Relaxed structures: R3m GeTe(11-20) on P3221 SiO2(01-11)

4 cells of GeTe(11-20) on 3 of SiO2(01-11), with [1-100] along [1-213]; the film is strained by +0.4% and −3.9% in the plane and +1.0% along its normal. The learned potential PET-MAD placed the film on the substrate, for up to three pairs of terminations. DFT then relaxed up to 6 Å on each side of the interface, with the rest of the substrate held and the rest of the film rigid, and the same atoms of each slab alone.

The interface (44 Ge, 108 O, 54 Si and 44 Te atoms), relaxed in r2SCAN+rVV10:
250
Lattice="-2.437 6.8404 0 -12.185 -6.8404 0 0 0 56" pbc="T T F"
O -13.514 -1.362 7.009
O -8.64 -1.362 7.009
O -3.766 -1.362 7.009
O -10.377 -3.368 7.808
O -7.94 3.472 7.808
O -3.065 3.472 7.808
Si -9.454 -2.025 8.123
Si -4.58 -2.025 8.123
Si -2.143 4.815 8.123
O -12.298 -5.225 8.273
O -9.861 1.616 8.273
O -4.987 1.616 8.273
Si -10.875 -4.575 8.694
Si -8.438 2.265 8.694
Si -3.564 2.265 8.694
O -12.319 0.99 8.822
O -7.445 0.99 8.822
O -2.571 0.99 8.822
O -10.539 -0.976 8.912
O -5.665 -0.976 8.912
O -3.228 5.864 8.912
Si -10.815 0.562 8.979
Si -5.941 0.562 8.979
Si -1.067 0.562 8.979
O -13.479 -2.534 9.481
O -8.605 -2.534 9.481
O -6.168 4.306 9.481
O -11.085 -4.132 10.254
O -8.648 2.708 10.254
O -3.774 2.708 10.254
O -10.47 0.84 10.925
O -5.596 0.84 10.925
O -0.722 0.84 10.925
Si -13.465 -2.137 11.013
Si -8.591 -2.137 11.013
Si -6.154 4.703 11.013
O -12.473 -0.868 11.296
O -7.599 -0.867 11.296
O -2.725 -0.868 11.296
Si -12.012 -4.604 11.447
Si -9.575 2.236 11.447
Si -4.701 2.236 11.447
O -10.006 -1.704 11.648
O -5.132 -1.704 11.648
O -2.695 5.136 11.648
O -13.042 -3.454 11.875
O -8.168 -3.454 11.875
Si -11.025 -0.511 11.867
Si -6.151 -0.511 11.867
Si -1.277 -0.511 11.867
O -5.731 3.386 11.875
O -11.078 -4.918 12.702
O -8.641 1.922 12.702
O -3.767 1.922 12.702
O -11.078 -0.194 13.443
O -6.204 -0.194 13.443
O -1.33 -0.194 13.443
Si -11.053 -4.657 14.297
Si -8.616 2.183 14.297
Si -3.742 2.183 14.297
O -12.947 -1.725 14.446
O -8.073 -1.725 14.446
O -3.199 -1.725 14.446
O -10.093 -3.396 14.618
O -7.656 3.445 14.618
O -2.782 3.444 14.618
Si -12.012 -0.438 14.733
Si -7.138 -0.438 14.733
Si -2.264 -0.438 14.733
O -12.53 -4.321 14.848
O -10.093 2.519 14.848
O -5.219 2.519 14.848
O -12.947 0.849 15.02
O -8.073 0.849 15.02
O -3.199 0.849 15.02
Si -13.49 -3.06 15.168
Si -8.616 -3.06 15.168
Si -6.179 3.78 15.168
O -11.078 -0.683 16.023
O -6.204 -0.683 16.023
O -1.33 -0.683 16.023
O -13.515 -2.799 16.764
O -8.641 -2.799 16.764
O -6.204 4.042 16.764
Si -11.053 -0.421 17.619
Si -6.179 -0.421 17.619
Si -1.305 -0.421 17.619
O -10.51 -4.33 17.767
O -8.073 2.51 17.767
O -3.199 2.51 17.767
O -10.093 0.84 17.939
O -5.219 0.84 17.939
O -0.345 0.84 17.939
Si -9.575 -3.043 18.055
Si -7.138 3.797 18.055
Si -2.264 3.797 18.055
O -12.53 -0.085 18.169
O -7.656 -0.085 18.169
O -2.782 -0.085 18.169
O -10.51 -1.756 18.342
O -5.636 -1.756 18.342
O -3.199 5.085 18.342
Si -11.053 -5.665 18.49
Si -8.616 1.176 18.49
Si -3.742 1.176 18.49
O -8.641 -3.287 19.345
O -6.204 3.553 19.345
O -1.33 3.553 19.345
O -11.078 -5.403 20.086
O -8.641 1.437 20.086
O -3.767 1.437 20.086
Si -13.472 -3.007 20.94
Si -8.618 -3.02 20.945
Si -6.173 3.822 20.95
O -0.76 -0.071 21.06
O -12.512 -1.738 21.235
O -10.445 -0.1 21.226
O -5.641 -0.102 21.162
O -5.202 5.085 21.229
O -7.655 -1.764 21.275
Si -12.004 -5.637 21.384
Si -9.54 1.226 21.417
Si -4.696 1.19 21.382
O -10.102 -2.704 21.476
O -5.211 -2.682 21.51
O -2.767 4.169 21.473
O -5.629 2.478 21.647
O -8.089 -4.359 21.651
O -12.917 -4.332 21.673
Si -3.73 5.432 21.79
Si -11.049 -1.453 21.862
Si -6.189 -1.444 21.878
O -3.698 0.958 22.622
O -11.055 -5.898 22.661
O -8.574 1.134 22.7
O -3.725 5.713 23.377
O -11.132 -1.325 23.463
O -6.266 -1.236 23.479
O -5.656 4.111 24.119
Si -3.748 1.14 24.225
Si -11.052 -5.678 24.265
Si -8.621 1.325 24.312
O -8.195 -2.671 24.506
O -13.011 -2.765 24.643
O -2.812 2.394 24.649
Si -4.704 5.35 24.615
O -10.155 -4.4 24.672
O -5.263 1.48 24.682
O -12.561 -5.391 24.773
Si -12.019 -1.489 24.802
Si -7.243 -1.389 24.77
O -10.122 1.623 24.832
O -7.632 2.526 24.767
O -3.219 -0.205 24.924
O -12.94 -0.169 24.982
O -8.165 -0.073 24.953
Si -6.069 2.862 25.104
Si -1.332 2.67 25.237
Si -8.698 -4.012 25.29
O -3.89 4.923 25.932
O -11.046 -1.712 26.065
O -6.441 -1.535 26.166
Ge -4.694 3.679 27.082
Ge -6.247 -0.145 27.371
Ge -8.614 -3.231 27.658
Te -1.587 2.489 27.753
Te -11.189 -0.926 27.927
Ge -11.416 -6.295 27.967
Te -8.673 2.324 27.967
Te -3.857 -1.223 28.132
Te -10.015 -4.592 29.606
Ge -12.305 -2.841 29.641
Ge -9.656 0.634 29.825
Te -7.493 -1.109 29.853
Ge -7.503 3.832 29.934
Te -2.71 5.751 29.935
Te -5.157 2.227 30.028
Ge -2.736 0.359 30.074
Ge -6.438 0.537 31.852
Ge -11.469 -6.419 32.07
Te -11.19 -1.194 32.128
Te -3.891 -1.16 32.136
Te -8.785 2.186 32.115
Te -1.437 2.286 32.104
Ge -4.078 3.777 32.055
Ge -8.935 -2.823 32.21
Te -9.964 -4.612 34.159
Ge -12.627 -2.949 34.163
Ge -5.316 -2.949 34.163
Te -7.527 -1.192 34.159
Ge -10.19 0.472 34.163
Ge -2.879 0.472 34.163
Te -5.09 2.228 34.159
Te -2.653 5.649 34.159
Ge -11.408 -6.369 36.272
Ge -8.971 -2.949 36.272
Te -11.183 -1.192 36.267
Te -3.872 -1.192 36.267
Ge -6.534 0.472 36.272
Te -8.746 2.228 36.267
Te -1.435 2.228 36.267
Ge -4.097 3.892 36.272
Te -9.964 -4.612 38.376
Ge -12.627 -2.949 38.381
Ge -5.316 -2.949 38.381
Te -7.527 -1.192 38.376
Ge -10.19 0.472 38.381
Ge -2.879 0.472 38.381
Te -5.09 2.228 38.376
Te -2.653 5.649 38.376
Ge -11.408 -6.369 40.49
Ge -8.971 -2.949 40.49
Te -11.183 -1.192 40.485
Te -3.872 -1.192 40.485
Ge -6.534 0.472 40.49
Te -8.746 2.228 40.485
Te -1.435 2.228 40.485
Ge -4.097 3.892 40.49
Te -9.964 -4.612 42.594
Ge -12.627 -2.949 42.599
Ge -5.316 -2.949 42.599
Te -7.527 -1.192 42.594
Ge -10.19 0.472 42.599
Ge -2.879 0.472 42.599
Te -5.09 2.228 42.594
Te -2.653 5.649 42.594
Ge -11.453 -6.261 44.566
Ge -9.016 -2.841 44.566
Te -11.181 -1.197 44.646
Te -3.87 -1.197 44.646
Ge -6.579 0.579 44.566
Te -8.744 2.223 44.646
Te -1.433 2.223 44.646
Ge -4.142 3.999 44.566
Te -9.936 -4.59 46.845
Te -7.499 -1.169 46.845
Te -5.062 2.251 46.845
Te -2.625 5.671 46.845
Ge -12.52 -2.851 47.07
Ge -5.209 -2.851 47.07
Ge -10.083 0.569 47.07
Ge -2.772 0.569 47.07
Ge -11.369 -6.179 48.69
Ge -8.932 -2.759 48.69
Ge -6.495 0.661 48.69
Ge -4.058 4.081 48.69
Te -11.146 -1.196 48.96
Te -3.835 -1.196 48.96
Te -8.709 2.224 48.96
Te -1.398 2.224 48.96

The strained slab of R3m GeTe(11-20) alone (44 Ge and 44 Te atoms), relaxed in r2SCAN+rVV10:
88
Lattice="-2.437 6.8404 0 -12.185 -6.8404 0 0 0 34.56" pbc="T T F"
Te -11.079 -1.177 6.735
Te -3.77 -1.177 6.735
Te -8.644 2.243 6.734
Te -1.332 2.243 6.736
Ge -11.311 -6.145 6.986
Ge -8.874 -2.725 6.985
Ge -6.439 0.695 6.986
Ge -4.002 4.115 6.987
Ge -12.44 -2.847 8.608
Ge -5.13 -2.848 8.608
Ge -10.003 0.573 8.608
Ge -2.693 0.573 8.608
Te -9.867 -4.567 8.819
Te -7.431 -1.148 8.819
Te -4.995 2.272 8.819
Te -2.557 5.693 8.819
Te -11.118 -1.181 10.999
Te -3.807 -1.181 10.999
Te -8.681 2.239 10.999
Te -1.37 2.239 10.999
Ge -11.403 -6.236 11.107
Ge -8.966 -2.816 11.107
Ge -6.529 0.604 11.107
Ge -4.092 4.024 11.107
Te -9.905 -4.604 13.06
Ge -12.567 -2.941 13.064
Ge -5.256 -2.941 13.064
Te -7.468 -1.184 13.06
Ge -10.13 0.479 13.064
Ge -2.819 0.479 13.064
Te -5.03 2.236 13.06
Te -2.594 5.656 13.06
Ge -11.349 -6.361 15.173
Ge -8.912 -2.941 15.173
Te -11.123 -1.184 15.168
Te -3.812 -1.184 15.168
Ge -6.475 0.479 15.173
Te -8.686 2.236 15.168
Te -1.375 2.236 15.168
Ge -4.038 3.899 15.173
Te -9.905 -4.604 17.277
Ge -12.567 -2.941 17.282
Ge -5.256 -2.941 17.282
Te -7.468 -1.184 17.277
Ge -10.13 0.479 17.282
Ge -2.819 0.479 17.282
Te -5.03 2.236 17.277
Te -2.594 5.656 17.277
Ge -11.349 -6.361 19.391
Ge -8.912 -2.941 19.391
Te -11.123 -1.184 19.386
Te -3.812 -1.184 19.386
Ge -6.475 0.479 19.391
Te -8.686 2.236 19.386
Te -1.375 2.236 19.386
Ge -4.038 3.899 19.391
Te -9.905 -4.604 21.495
Ge -12.567 -2.941 21.5
Ge -5.256 -2.941 21.5
Te -7.468 -1.184 21.495
Ge -10.13 0.479 21.5
Ge -2.819 0.479 21.5
Te -5.03 2.236 21.495
Te -2.594 5.656 21.495
Ge -11.394 -6.254 23.467
Ge -8.957 -2.834 23.467
Te -11.122 -1.19 23.547
Te -3.811 -1.19 23.547
Ge -6.52 0.586 23.467
Te -8.685 2.23 23.547
Te -1.374 2.23 23.547
Ge -4.083 4.007 23.467
Te -9.876 -4.582 25.746
Te -7.439 -1.162 25.746
Te -5.002 2.258 25.746
Te -2.565 5.678 25.746
Ge -12.46 -2.843 25.971
Ge -5.149 -2.843 25.971
Ge -10.023 0.577 25.971
Ge -2.712 0.577 25.971
Ge -11.309 -6.172 27.591
Ge -8.872 -2.752 27.591
Ge -6.435 0.669 27.591
Ge -3.998 4.089 27.591
Te -11.087 -1.188 27.861
Te -3.776 -1.188 27.861
Te -8.65 2.232 27.861
Te -1.339 2.232 27.861
